Relaxed structures from a DFT study of an O vacancy near the interface of amorphous Al2O3 on β-Ga2O3(-201)

They can include metastable forms and reference structures, such as a clean host or a free molecule. Learned potentials proposed many of the starting structures, and made any amorphous part.

A reaction's end (Al48Ga60H2O161), relaxed in r2SCAN:
271
Lattice="10.5862 0 0 0.3246 10.5813 0 0 0 25.3893" pbc="T T T"
Al 0.45 9.935 0.043
Ga 5.954 8.692 0.149
Ga 3.666 6.661 0.221
Ga 7.826 0.148 0.438
Ga 9.874 2.258 0.361
Ga 1.678 4.241 0.443
O 3.372 4.856 0.813
O 5.437 6.944 0.79
O 7.598 9.077 1.042
O 0.98 2.675 1.091
O 0.386 5.517 1.08
O 4.749 9.951 1.112
O 9.587 0.475 1.193
O 3.873 1.911 1.24
O 6.2 4.018 1.16
O 8.375 6.136 1.171
O 6.645 1.436 1.268
O 2.599 7.694 1.286
O 10.482 8.493 1.317
O 1.843 10.43 1.315
O 8.811 3.391 1.415
Ga 6.455 5.885 2.019
Ga 4.338 3.763 2.083
Ga 2.076 1.601 2.232
Ga 1.036 7.184 2.248
Ga 8.689 8.023 2.192
Ga 3.205 9.273 2.175
Ga 5.066 0.791 2.42
Ga 7.269 2.899 2.485
Ga 9.382 4.946 2.485
Ga 10.844 10.111 2.639
O 4.94 5.306 3.12
O 2.767 3.21 3.156
O 7.121 7.357 3.155
O 3.319 0.383 3.297
O 5.507 2.521 3.332
O 9.897 6.714 3.26
O 7.668 4.635 3.36
O 2.079 6.027 3.418
O 4.292 8.183 3.411
O 1.496 8.831 3.406
O 0.633 1.076 3.486
O 9.26 9.443 3.456
O 6.459 10.251 3.502
O 8.33 1.761 3.592
O 10.528 3.926 3.565
Ga 3.79 6.491 3.951
Ga 5.99 8.531 4.013
Ga 10.013 2.263 4.144
Ga 1.666 4.355 4.063
Ga 7.796 0.098 4.153
Ga 9.772 6.879 5.133
Ga 3.216 0.514 5.155
Ga 5.401 2.637 5.191
Ga 7.579 4.761 5.209
Ga 1.403 8.949 5.249
O 4.919 0.947 5.711
O 7.098 3.071 5.745
O 9.285 5.2 5.718
O 0.873 7.27 5.727
O 3.093 9.422 5.739
O 2.082 1.716 5.941
O 4.246 3.837 5.915
O 1.515 4.484 5.922
O 6.427 5.96 5.929
O 3.689 6.598 5.853
O 8.624 8.054 5.936
O 5.881 8.703 5.892
O 7.705 0.254 5.99
O 9.89 2.387 5.989
O 10.812 10.166 5.963
Ga 4.879 5.371 6.925
Ga 1.925 6.224 6.943
Ga 7.074 7.484 6.949
Ga 4.127 8.342 6.933
Ga 0.528 1.133 6.969
Ga 8.132 2.021 7.011
Ga 2.708 3.244 6.952
Ga 10.314 4.138 6.976
Ga 9.253 9.588 6.974
Ga 6.28 10.475 6.972
O 2.556 7.771 7.933
O 9.346 0.771 7.99
O 6.576 1.433 8
O 0.953 2.898 7.968
O 8.759 3.564 8.004
O 3.144 5.006 7.954
O 0.373 5.656 7.983
O 5.309 7.112 7.964
O 7.483 9.22 7.981
O 4.743 9.88 7.969
O 1.58 0.06 8.18
O 3.757 2.18 8.184
O 5.923 4.306 8.188
O 8.109 6.413 8.192
O 10.3 8.517 8.184
Ga 3.272 0.498 8.749
Ga 1.41 8.959 8.732
Ga 5.435 2.634 8.781
Ga 7.603 4.753 8.792
Ga 9.801 6.847 8.766
Ga 0.84 3.031 9.825
Ga 3.051 5.112 9.817
Ga 5.238 7.228 9.833
Ga 7.385 9.356 9.848
Ga 9.242 0.899 9.851
O 0.363 1.345 10.36
O 2.544 3.442 10.378
O 4.731 5.561 10.409
O 6.921 7.671 10.417
O 9.082 9.791 10.38
O 3.166 0.619 10.607
O 8.081 2.09 10.627
O 5.337 2.753 10.64
O 10.257 4.221 10.585
O 1.89 6.308 10.564
O 9.706 6.991 10.626
O 4.08 8.427 10.596
O 1.314 9.082 10.584
O 6.22 10.563 10.591
O 7.511 4.88 10.654
Ga 1.405 0.271 11.586
Ga 6.523 1.505 11.64
Ga 3.577 2.389 11.644
Ga 8.71 3.65 11.635
Ga 0.323 5.741 11.599
Ga 2.522 7.838 11.569
Ga 10.133 8.73 11.626
Ga 4.7 9.967 11.627
Ga 5.751 4.515 11.694
Ga 7.94 6.633 11.72
O 10.733 10.312 12.534
O 2.025 1.797 12.619
O 4.179 3.932 12.648
O 0.815 7.454 12.623
O 2.914 9.585 12.634
O 4.763 1.154 12.7
O 6.976 3.285 12.713
O 9.182 5.409 12.713
O 6.354 6.063 12.683
O 8.602 8.177 12.683
O 7.538 0.407 12.835
O 9.755 2.561 12.801
O 1.346 4.667 12.813
O 5.753 8.9 12.843
O 3.511 6.826 12.91
Ga 9.232 0.888 13.314
Ga 0.857 2.993 13.364
Ga 3.021 5.125 13.422
Ga 5.199 7.269 13.47
Ga 7.426 9.32 13.505
Al 0.825 7.558 14.399
Al 2.856 9.711 14.397
Al 4.697 1.208 14.51
Al 6.947 3.377 14.514
Al 9.179 5.514 14.539
H 10.658 8.965 14.539
O 4.484 10.14 14.903
O 6.32 1.769 14.955
O 8.63 3.861 14.986
O 1.39 0.27 15.105
O 0.242 6.021 15.067
O 2.339 8.175 15.145
O 9.12 0.895 15.166
O 0.769 2.934 15.201
O 5.692 4.502 15.179
O 2.906 5.063 15.239
O 7.991 6.594 15.194
O 3.556 2.318 15.347
O 5.361 7.388 15.329
O 7.263 9.531 15.349
Al 6.466 6.045 15.832
Al 1.9 1.76 15.996
H 9.66 9.014 16.046
Al 10.689 10.357 15.972
Al 4.087 3.916 16.075
Al 7.217 0.779 16.214
Al 9.642 2.76 16.182
Al 5.524 9.096 16.18
Al 1.361 5.168 16.427
Al 8.328 8.656 16.851
O 5.505 0.251 17
O 7.923 2.408 16.959
Al 2.361 8.289 16.953
O 0.077 1.365 17.066
O 10.469 4.2 17.166
O 1.473 6.793 17.348
O 3.928 9.079 17.28
O 2.628 4.184 17.404
O 6.874 5.33 17.386
O 1.064 9.47 17.357
O 6.657 8.215 17.478
O 8.393 10.39 17.491
O 2.557 1.081 17.561
O 5.071 3.573 17.66
O 9.226 7.291 17.789
Al 4.031 0.18 17.93
Al 6.943 3.476 18.049
Al 1.02 0.436 18.25
Al 8.132 6.007 18.379
Al 3.773 4.156 18.711
Al 0.298 7.433 18.717
Al 10.174 4.136 18.897
Al 7.638 0.568 19.034
O 8.421 4.31 18.963
O 6.559 1.99 19.167
Al 6.515 8.29 19.244
O 10.67 5.761 19.563
O 2.026 7.917 19.636
O 4.325 0.47 19.683
O 4.109 5.588 19.684
O 7.397 6.816 19.772
O 4.815 8.364 19.775
O 1.082 0.181 19.926
O 0.402 2.893 19.854
O 10.241 8.614 19.935
O 7.424 9.64 19.889
O 9.046 0.705 20.003
O 3.442 2.97 19.988
Al 3.52 7.189 20.167
Al 5.15 2.116 20.292
Al 1.888 3.083 20.806
Al 4.345 9.756 20.831
Al 10.48 1.288 20.921
Al 1.17 9.127 20.863
Al 9.014 9.6 20.942
O 5.767 3.747 20.992
Al 0.279 5.821 21.315
Al 4.973 5.315 21.364
Al 7.936 6.494 21.435
O 1.622 4.663 21.674
O 9.196 5.237 21.848
O 4.021 6.862 21.842
O 2.846 9.445 21.779
O 1.544 1.826 21.941
O 5.375 1.489 21.976
O 0.86 7.323 22.011
O 8.618 8.022 21.965
O 10.577 10.24 21.953
O 6.35 6.253 22.111
O 5.465 9.338 22.129
O 9.476 2.216 22.267
O 8.114 10.542 22.387
Al 6.12 0.078 22.769
Al 5.579 3.15 22.78
O 4.25 4.411 22.789
Al 8.866 3.739 22.917
Al 5.431 7.654 22.86
Al 2.606 4.762 23.176
Al 9.239 0.655 23.251
O 7.169 3.706 23.505
Al 3.068 9.409 23.572
Al 1.712 1.72 23.67
Al 0.943 7.369 23.745
Al 8.592 8.298 23.713
O 6.879 7.976 24.009
O 3.03 0.533 24.101
O 2.029 3.402 24.15
O 2.147 6.125 24.228
O 4.222 8.152 24.212
O 9.833 7.043 24.26
O 1.496 8.948 24.273
O 0.222 1.028 24.37
O 5.251 2.417 24.416
O 9.739 4.151 24.417
O 9.399 9.727 24.433
O 6.169 10.504 24.521
O 8.249 1.675 24.693
Al 4.463 0.972 25.151
Al 6.802 2.874 25.157
Al 9.567 5.655 25.311

A reaction's end (Al48Ga60H2O161), relaxed in r2SCAN:
271
Lattice="10.5862 0 0 0.3246 10.5813 0 0 0 25.3893" pbc="T T T"
Al 0.431 9.954 0.027
Ga 5.951 8.695 0.138
Ga 3.658 6.668 0.218
Ga 7.8 0.159 0.411
Ga 9.86 2.256 0.351
Ga 1.665 4.239 0.47
O 3.357 4.866 0.817
O 5.43 6.949 0.776
O 7.593 9.086 1.031
O 0.963 2.671 1.093
O 0.377 5.527 1.071
O 4.751 9.963 1.104
O 9.571 0.474 1.172
O 6.19 4.037 1.18
O 8.373 6.146 1.16
O 6.643 1.448 1.272
O 3.866 1.919 1.252
O 2.594 7.707 1.278
O 10.473 8.5 1.298
O 1.833 10.438 1.311
O 8.781 3.396 1.385
Ga 6.441 5.891 2.018
Ga 4.33 3.77 2.088
Ga 2.069 1.603 2.237
Ga 1.028 7.194 2.244
Ga 8.68 8.03 2.181
Ga 3.202 9.281 2.17
Ga 5.063 0.796 2.428
Ga 7.262 2.902 2.499
Ga 9.372 4.952 2.471
Ga 10.835 10.115 2.628
O 4.93 5.313 3.124
O 7.112 7.361 3.143
O 2.753 3.218 3.153
O 3.313 0.382 3.3
O 5.501 2.523 3.343
O 9.892 6.718 3.254
O 7.671 4.635 3.364
O 2.069 6.032 3.414
O 4.287 8.186 3.406
O 1.485 8.833 3.401
O 9.255 9.446 3.446
O 0.624 1.076 3.484
O 6.457 10.251 3.502
O 8.332 1.76 3.59
O 10.519 3.925 3.551
Ga 3.779 6.496 3.954
Ga 5.985 8.531 4.014
Ga 1.654 4.362 4.065
Ga 7.794 0.098 4.155
Ga 10.011 2.264 4.151
Ga 9.774 6.871 5.13
Ga 3.214 0.504 5.162
Ga 5.403 2.628 5.205
Ga 7.585 4.753 5.217
Ga 1.397 8.941 5.247
O 4.919 0.935 5.712
O 7.104 3.061 5.747
O 9.295 5.191 5.717
O 0.875 7.26 5.729
O 3.09 9.408 5.735
O 4.249 3.825 5.936
O 1.517 4.474 5.925
O 6.431 5.949 5.935
O 3.687 6.586 5.855
O 8.626 8.044 5.937
O 5.882 8.691 5.891
O 7.707 0.245 5.992
O 2.081 1.703 5.952
O 9.894 2.378 5.994
O 10.811 10.155 5.97
Ga 4.883 5.363 6.937
Ga 1.929 6.212 6.948
Ga 4.125 8.331 6.931
Ga 0.528 1.117 6.983
Ga 8.134 2.011 7.021
Ga 2.707 3.232 6.967
Ga 10.317 4.128 6.982
Ga 7.08 7.47 6.957
Ga 9.254 9.575 6.983
Ga 6.281 10.463 6.976
O 2.56 7.753 7.94
O 9.346 0.758 7.998
O 6.571 1.428 7.995
O 0.953 2.887 7.98
O 8.765 3.559 8.005
O 3.143 4.997 7.974
O 0.385 5.637 7.995
O 5.306 7.1 7.962
O 7.487 9.207 7.982
O 4.739 9.866 7.964
O 1.581 0.039 8.192
O 3.754 2.165 8.194
O 5.931 4.301 8.201
O 8.12 6.394 8.198
O 10.3 8.5 8.195
Ga 1.414 8.936 8.745
Ga 3.275 0.48 8.761
Ga 5.431 2.63 8.779
Ga 7.613 4.737 8.815
Ga 9.812 6.826 8.777
Ga 0.836 3.017 9.839
Ga 3.044 5.107 9.845
Ga 5.223 7.22 9.829
Ga 9.24 0.889 9.867
Ga 7.385 9.334 9.855
O 0.364 1.329 10.363
O 2.541 3.43 10.393
O 4.731 5.551 10.424
O 6.913 7.643 10.391
O 9.08 9.779 10.397
O 6.199 10.556 10.544
O 3.165 0.604 10.618
O 8.073 2.12 10.57
O 5.329 2.756 10.643
O 1.893 6.287 10.645
O 9.738 6.934 10.637
O 4.08 8.411 10.618
O 1.322 9.03 10.596
O 10.261 4.182 10.651
O 7.525 4.865 10.68
Ga 1.42 0.255 11.582
Ga 6.513 1.51 11.568
Ga 2.526 7.833 11.62
Ga 10.142 8.701 11.638
Ga 4.722 9.952 11.642
Ga 3.569 2.381 11.666
Ga 8.717 3.587 11.688
Ga 5.748 4.513 11.721
Ga 0.317 5.713 11.658
Ga 7.931 6.579 11.687
O 10.806 10.269 12.53
O 2.026 1.777 12.637
O 8.578 8.091 12.591
O 4.749 1.149 12.705
O 6.973 3.294 12.737
O 4.175 3.926 12.663
O 6.366 6.049 12.715
O 0.773 7.467 12.741
O 2.942 9.573 12.655
O 7.483 0.511 12.77
O 9.162 5.351 12.796
O 5.81 8.928 12.849
O 9.72 2.469 12.87
O 1.343 4.637 12.853
O 3.523 6.823 12.935
Ga 9.219 0.718 13.42
Ga 0.827 2.949 13.362
Ga 3.021 5.122 13.439
Ga 5.225 7.301 13.439
Ga 7.57 9.371 13.456
H 9.168 9.768 14.134
Al 2.813 9.726 14.41
Al 4.722 1.177 14.499
Al 6.93 3.313 14.521
Al 0.749 7.495 14.521
Al 9.156 5.468 14.608
O 6.347 1.706 15.044
O 4.448 10.15 14.97
O 1.294 0.229 15.14
O 0.232 5.903 15.106
O 2.264 8.199 15.143
O 0.831 2.93 15.22
O 8.544 3.855 15.176
O 5.699 4.462 15.191
O 9.155 1.173 15.274
O 3.579 2.284 15.346
O 2.923 5.048 15.26
O 8.032 6.675 15.335
O 5.328 7.32 15.312
H 10.29 8.549 15.269
O 7.149 9.418 15.294
Al 6.424 6.009 15.874
Al 1.929 1.702 15.997
Al 4.084 3.878 16.079
Al 7.326 0.567 16.152
Al 9.771 2.728 16.167
Al 5.522 9.012 16.16
Al 10.543 10.435 16.177
Al 1.38 5.116 16.436
Al 8.314 8.238 16.507
O 8.926 9.929 16.929
Al 2.36 8.286 16.953
O 5.692 0.08 17.149
O 0.17 1.392 17.156
O 10.482 4.158 17.188
O 7.87 1.974 17.345
O 1.499 6.77 17.331
O 3.957 9.026 17.279
O 2.63 4.142 17.416
O 6.899 5.234 17.387
O 6.698 8.046 17.386
O 1.057 9.448 17.4
O 2.65 1.007 17.538
O 5.062 3.532 17.665
O 9.288 7.163 17.683
Al 4.125 0.118 17.958
Al 6.899 3.412 18.126
Al 1.126 0.404 18.279
Al 8.157 5.95 18.372
Al 3.776 4.146 18.72
Al 0.307 7.432 18.673
Al 7.671 0.821 18.925
Al 10.187 4.121 18.915
O 8.429 4.254 18.971
Al 6.601 8.336 19.134
O 6.483 2.067 19.336
O 10.674 5.764 19.553
O 2.071 7.93 19.613
O 7.53 9.746 19.617
O 4.312 0.483 19.712
O 4.138 5.593 19.663
O 7.462 6.855 19.724
O 4.898 8.395 19.73
O 9.103 0.764 19.883
O 0.425 2.91 19.88
O 10.262 8.616 19.891
O 1.132 0.185 19.951
O 3.422 2.994 20.019
Al 3.584 7.214 20.102
Al 5.07 2.137 20.387
Al 1.882 3.119 20.848
Al 4.362 9.748 20.831
Al 9.021 9.667 20.822
Al 10.503 1.31 20.898
Al 1.184 9.117 20.855
O 5.721 3.776 21.063
Al 0.282 5.856 21.305
Al 4.967 5.353 21.387
Al 7.947 6.541 21.402
O 1.618 4.7 21.698
O 9.196 5.279 21.834
O 4.047 6.919 21.795
O 2.865 9.454 21.786
O 8.595 8.092 21.908
O 10.552 10.273 21.898
O 1.548 1.846 21.961
O 0.857 7.369 21.991
O 5.297 1.525 22.055
O 6.367 6.29 22.079
O 5.513 9.362 22.099
O 9.469 2.248 22.237
O 7.77 0.037 22.284
Al 6.122 0.121 22.763
Al 5.558 3.203 22.836
Al 5.45 7.687 22.838
Al 8.86 3.77 22.905
O 4.248 4.497 22.854
Al 9.218 0.68 23.206
Al 2.59 4.789 23.209
O 7.17 3.743 23.525
Al 3.071 9.434 23.576
Al 1.711 1.735 23.688
Al 0.94 7.403 23.73
Al 8.592 8.316 23.667
O 6.887 7.993 23.995
O 3.034 0.554 24.116
O 2.021 3.42 24.167
O 2.143 6.171 24.226
O 9.828 7.065 24.228
O 4.237 8.183 24.195
O 1.489 8.979 24.26
O 0.209 1.041 24.354
O 9.741 4.179 24.397
O 9.376 9.754 24.383
O 5.254 2.459 24.462
O 6.19 10.53 24.517
O 8.239 1.687 24.673
Al 4.474 0.993 25.161
Al 6.822 2.905 25.18
Al 9.565 5.679 25.293

A reaction's end (Al48Ga60H2O161), relaxed in r2SCAN:
271
Lattice="10.5862 0 0 0.3246 10.5813 0 0 0 25.3893" pbc="T T T"
Al 0.454 9.94 0.046
Ga 5.952 8.695 0.142
Ga 3.666 6.665 0.22
Ga 7.828 0.15 0.441
Ga 9.874 2.259 0.364
Ga 1.681 4.24 0.46
O 3.374 4.859 0.817
O 5.438 6.946 0.783
O 7.599 9.078 1.038
O 0.981 2.673 1.096
O 0.389 5.519 1.081
O 4.751 9.954 1.111
O 9.587 0.476 1.195
O 3.876 1.913 1.241
O 6.202 4.019 1.158
O 8.376 6.137 1.17
O 6.645 1.437 1.265
O 2.6 7.697 1.285
O 10.484 8.495 1.316
O 1.845 10.432 1.318
O 8.813 3.392 1.417
Ga 6.455 5.887 2.015
Ga 4.341 3.763 2.084
Ga 2.078 1.601 2.237
Ga 1.037 7.186 2.25
Ga 8.689 8.025 2.191
Ga 3.208 9.274 2.174
Ga 5.068 0.792 2.42
Ga 7.271 2.9 2.485
Ga 9.382 4.947 2.487
Ga 10.844 10.111 2.642
O 4.943 5.307 3.118
O 2.768 3.211 3.155
O 7.121 7.358 3.151
O 3.321 0.384 3.298
O 5.51 2.521 3.332
O 9.897 6.714 3.26
O 7.669 4.633 3.361
O 2.079 6.025 3.416
O 4.293 8.184 3.408
O 1.495 8.83 3.407
O 0.634 1.076 3.49
O 9.259 9.443 3.455
O 6.461 10.251 3.5
O 8.331 1.76 3.593
O 10.53 3.925 3.565
Ga 3.79 6.491 3.948
Ga 5.991 8.531 4.012
Ga 10.014 2.263 4.147
Ga 1.667 4.355 4.066
Ga 7.796 0.098 4.155
Ga 9.772 6.874 5.134
Ga 3.216 0.513 5.156
Ga 5.405 2.632 5.193
Ga 7.582 4.755 5.211
Ga 1.401 8.947 5.251
O 4.921 0.942 5.71
O 7.101 3.066 5.748
O 9.289 5.194 5.719
O 0.873 7.265 5.725
O 3.092 9.42 5.736
O 3.688 6.595 5.847
O 2.083 1.713 5.944
O 4.248 3.832 5.911
O 1.516 4.478 5.924
O 6.428 5.956 5.923
O 8.624 8.05 5.935
O 5.882 8.699 5.889
O 7.705 0.251 5.993
O 9.89 2.384 5.992
O 10.81 10.164 5.964
Ga 4.882 5.366 6.918
Ga 1.927 6.22 6.942
Ga 7.075 7.477 6.947
Ga 4.125 8.338 6.927
Ga 0.526 1.13 6.973
Ga 8.132 2.017 7.018
Ga 2.711 3.24 6.954
Ga 10.315 4.131 6.981
Ga 9.252 9.584 6.976
Ga 6.281 10.47 6.975
O 3.15 5.002 7.947
O 2.554 7.769 7.927
O 9.345 0.767 7.997
O 6.577 1.427 8.004
O 0.952 2.891 7.978
O 8.761 3.559 8.011
O 0.376 5.647 7.983
O 5.304 7.104 7.952
O 7.484 9.213 7.982
O 4.743 9.874 7.967
O 1.578 0.056 8.178
O 3.764 2.177 8.18
O 5.925 4.303 8.191
O 8.109 6.401 8.187
O 10.3 8.51 8.178
Ga 3.27 0.496 8.742
Ga 1.409 8.956 8.734
Ga 5.439 2.631 8.787
Ga 7.605 4.745 8.803
Ga 9.802 6.841 8.757
Ga 0.839 3.014 9.839
Ga 3.06 5.102 9.81
Ga 5.223 7.22 9.816
Ga 9.237 0.89 9.861
Ga 7.39 9.339 9.851
O 0.356 1.331 10.378
O 2.549 3.434 10.366
O 4.736 5.553 10.416
O 6.907 7.65 10.389
O 9.088 9.779 10.383
O 1.893 6.292 10.544
O 3.168 0.62 10.596
O 8.082 2.089 10.634
O 5.347 2.751 10.646
O 10.252 4.189 10.623
O 9.703 6.963 10.614
O 4.067 8.42 10.573
O 1.305 9.08 10.581
O 6.237 10.552 10.605
O 7.515 4.866 10.669
Ga 1.401 0.261 11.603
Ga 3.577 2.39 11.632
Ga 0.331 5.727 11.591
Ga 2.516 7.829 11.556
Ga 10.126 8.709 11.637
Ga 4.686 9.962 11.605
Ga 6.538 1.496 11.653
Ga 8.711 3.62 11.678
Ga 5.753 4.505 11.708
Ga 7.929 6.609 11.682
O 2.019 1.814 12.596
O 0.833 7.426 12.582
O 8.537 8.169 12.606
O 2.927 9.583 12.614
O 10.752 10.263 12.581
O 4.762 1.151 12.681
O 6.979 3.278 12.739
O 4.177 3.93 12.652
O 9.169 5.427 12.739
O 6.366 6.05 12.713
O 1.341 4.649 12.817
O 5.733 8.893 12.82
O 7.576 0.416 12.857
O 9.741 2.521 12.868
O 3.501 6.821 12.906
Ga 9.284 0.825 13.422
Ga 0.849 2.979 13.392
Ga 3.01 5.122 13.421
Ga 5.187 7.264 13.449
Ga 7.407 9.331 13.453
Al 0.743 7.539 14.361
H 10.145 8.537 14.425
Al 2.833 9.752 14.38
Al 4.67 1.211 14.475
Al 6.946 3.363 14.547
Al 9.179 5.558 14.549
O 6.284 1.755 14.944
O 4.504 10.131 14.886
O 1.465 0.353 15.041
O 8.604 3.939 15.007
O 0.252 5.971 15.066
O 2.196 8.254 15.116
O 0.749 2.948 15.243
O 5.698 4.51 15.198
O 2.909 5.085 15.241
O 9.034 0.92 15.253
O 3.575 2.353 15.328
O 8.013 6.692 15.337
O 5.345 7.374 15.314
O 7.275 9.462 15.318
Al 1.932 1.755 15.923
Al 6.413 6.036 15.879
Al 4.071 3.936 16.083
H 9.65 8.961 16.099
Al 7.175 0.798 16.208
Al 9.627 2.835 16.214
Al 5.506 9.093 16.156
Al 1.351 5.207 16.435
Al 8.278 8.193 16.492
Al 10.112 10.469 16.587
O 7.846 2.485 16.905
Al 2.238 8.407 16.915
O 5.534 0.206 17.023
O 10.537 1.456 17.231
O 10.452 4.249 17.19
O 3.858 9.121 17.244
O 1.433 6.865 17.333
O 2.617 4.242 17.417
O 6.863 5.324 17.421
O 6.669 8.162 17.412
O 0.957 9.579 17.437
O 2.562 1.149 17.541
O 8.505 10.523 17.469
O 5.046 3.573 17.666
O 9.228 7.181 17.758
Al 4.019 0.193 17.911
Al 6.91 3.479 18.061
Al 1.059 0.55 18.285
Al 8.141 5.951 18.429
Al 3.757 4.17 18.72
Al 0.279 7.419 18.724
Al 10.178 4.126 18.918
Al 7.654 0.588 19.043
O 8.417 4.267 18.995
O 6.552 1.988 19.164
Al 6.553 8.294 19.184
O 10.667 5.756 19.581
O 2.028 7.921 19.647
O 4.312 0.482 19.665
O 4.12 5.598 19.68
O 4.843 8.377 19.727
O 7.412 6.823 19.776
O 7.443 9.647 19.843
O 1.104 0.206 19.946
O 0.419 2.894 19.871
O 10.237 8.612 19.93
O 9.055 0.714 20.02
O 3.435 2.979 19.994
Al 3.54 7.207 20.138
Al 5.14 2.121 20.289
Al 1.893 3.093 20.832
Al 4.363 9.754 20.809
Al 10.492 1.291 20.941
Al 1.181 9.132 20.854
Al 9.02 9.604 20.939
O 5.763 3.753 20.985
Al 0.283 5.829 21.331
Al 4.977 5.328 21.361
Al 7.94 6.505 21.445
O 1.624 4.671 21.692
O 4.04 6.887 21.818
O 2.865 9.453 21.771
O 9.197 5.245 21.857
O 5.372 1.494 21.97
O 1.549 1.836 21.962
O 0.86 7.333 22.018
O 8.62 8.034 21.967
O 10.584 10.24 21.956
O 6.357 6.252 22.116
O 5.488 9.341 22.103
O 9.482 2.221 22.274
O 8.115 10.551 22.377
Al 6.122 0.084 22.763
Al 5.578 3.156 22.776
O 4.252 4.425 22.787
Al 5.44 7.664 22.849
Al 8.868 3.744 22.921
Al 2.611 4.768 23.191
Al 9.239 0.657 23.254
O 7.169 3.706 23.501
Al 3.073 9.418 23.563
Al 1.716 1.726 23.689
Al 0.949 7.379 23.75
Al 8.597 8.301 23.717
O 6.884 7.982 24.005
O 3.032 0.538 24.105
O 2.035 3.409 24.165
O 2.16 6.14 24.23
O 4.231 8.165 24.202
O 9.839 7.048 24.263
O 1.503 8.958 24.273
O 0.223 1.032 24.377
O 5.249 2.422 24.412
O 9.739 4.154 24.42
O 9.401 9.733 24.432
O 6.167 10.507 24.514
O 8.249 1.676 24.694
Al 4.466 0.975 25.151
Al 6.801 2.875 25.155
Al 9.571 5.658 25.312
